Relaxed crystal structures

BiUTe (P4/nmm), relaxed in r2SCAN+rVV10:
{"group": "P4/nmm", "origin": 2, "cell": {"a": 4.423, "c": 9.37}, "sites": [["Bi", "2a", 0.75, 0.25, 0], ["U", "2c", 0.25, 0.25, 0.281], ["Te", "2c", 0.25, 0.25, 0.6287]]}

Ni2Te (P4/nmm), relaxed in PBE:
{"group": "P4/nmm", "origin": 2, "cell": {"a": 3.884, "c": 6.038}, "sites": [["Ni", "2a", 0.75, 0.25, 0], ["Ni", "2c", 0.25, 0.25, 0.2774], ["Te", "2c", 0.25, 0.25, 0.7084]]}

CuRhTe (P4/nmm), relaxed in r2SCAN+rVV10:
{"group": "P4/nmm", "origin": 2, "cell": {"a": 3.826, "c": 6.744}, "sites": [["Cu", "2a", 0.75, 0.25, 0], ["Rh", "2c", 0.25, 0.25, 0.2806], ["Te", "2c", 0.25, 0.25, 0.6849]]}

PuAsTe (P4/nmm), relaxed in r2SCAN+rVV10:
{"group": "P4/nmm", "origin": 2, "cell": {"a": 4.149, "c": 8.918}, "sites": [["As", "2a", 0.75, 0.25, 0], ["Pu", "2c", 0.25, 0.25, 0.2541], ["Te", "2c", 0.25, 0.25, 0.6331]]}

MnPdTe (P4/nmm), relaxed in r2SCAN+rVV10:
{"group": "P4/nmm", "origin": 2, "cell": {"a": 4.261, "c": 6.444}, "sites": [["Pd", "2a", 0.75, 0.25, 0], ["Mn", "2c", 0.25, 0.25, 0.2685], ["Te", "2c", 0.25, 0.25, 0.7058]]}

LuSbTe (P4/nmm), relaxed in r2SCAN+rVV10:
{"group": "P4/nmm", "origin": 2, "cell": {"a": 4.276, "c": 8.896}, "sites": [["Te", "2a", 0.75, 0.25, 0], ["Lu", "2c", 0.25, 0.25, 0.2761], ["Sb", "2c", 0.25, 0.25, 0.6246]]}

LiPdTe (P4/nmm), relaxed in r2SCAN+rVV10:
{"group": "P4/nmm", "origin": 2, "cell": {"a": 4.255, "c": 6.329}, "sites": [["Pd", "2a", 0.75, 0.25, 0], ["Li", "2c", 0.25, 0.25, 0.2852], ["Te", "2c", 0.25, 0.25, 0.7308]]}

PuSbTe (P4/nmm), relaxed in r2SCAN+rVV10:
{"group": "P4/nmm", "origin": 2, "cell": {"a": 4.324, "c": 9.202}, "sites": [["Sb", "2a", 0.75, 0.25, 0], ["Pu", "2c", 0.25, 0.25, 0.2778], ["Te", "2c", 0.25, 0.25, 0.6337]]}
